Relaxed surfaces of HgMo3Se6 (P-3m1)

Miller indices refer to the conventional cell with roughly a = 3.3 Å, c = 44.9 Å. A slab's termination, or an adsorbate's site, needn't be the most stable one. Unless it was free, the lattice is the bulk crystal's, which may come from another functional.

A (0001) slab (2 Hg, 6 Mo and 12 Se atoms), relaxed in r2SCAN+rVV10 with the first 15 atoms held:
20
Lattice="3.3052 0 0 -1.6526 2.8624 0 0 0 56.4599" pbc="T T F"
Se 1.653 0.954 13.119
Mo 0 1.908 14.779
Se 1.653 0.954 16.436
Se 0 1.908 19.667
Mo 1.653 0.954 21.324
Se 0 1.908 22.982
Se 1.653 0.954 26.214
Mo 0 1.908 27.871
Se 1.653 0.954 29.528
Se 0 1.908 32.76
Mo 1.653 0.954 34.418
Se 0 1.908 36.075
Se 1.653 0.954 39.307
Mo 0 1.908 40.964
Se 1.653 0.954 42.622
Hg 1.653 0.954 7.322
Hg 0 1.908 10.081
Se 0 1.908 45.856
Mo 1.653 0.954 47.514
Se 0 1.908 49.171

A (0001) slab (2 Hg, 6 Mo and 12 Se atoms), relaxed in r2SCAN+rVV10:
20
Lattice="3.3052 0 0 -1.6526 2.8624 0 0 0 56.744" pbc="T T F"
Hg 0 1.908 7.27
Se 1.653 0.954 10.33
Mo 0 1.908 11.99
Se 1.653 0.954 13.647
Se 0 1.908 16.883
Mo 1.653 0.954 18.541
Se 0 1.908 20.198
Se 1.653 0.954 23.437
Mo 0 1.908 25.095
Se 1.653 0.954 26.753
Se 0 1.908 29.992
Mo 1.653 0.954 31.649
Se 0 1.908 33.307
Se 1.653 0.954 36.546
Mo 0 1.908 38.203
Se 1.653 0.954 39.861
Se 0 1.908 43.097
Mo 1.653 0.954 44.754
Se 0 1.908 46.414
Hg 1.653 0.954 49.474
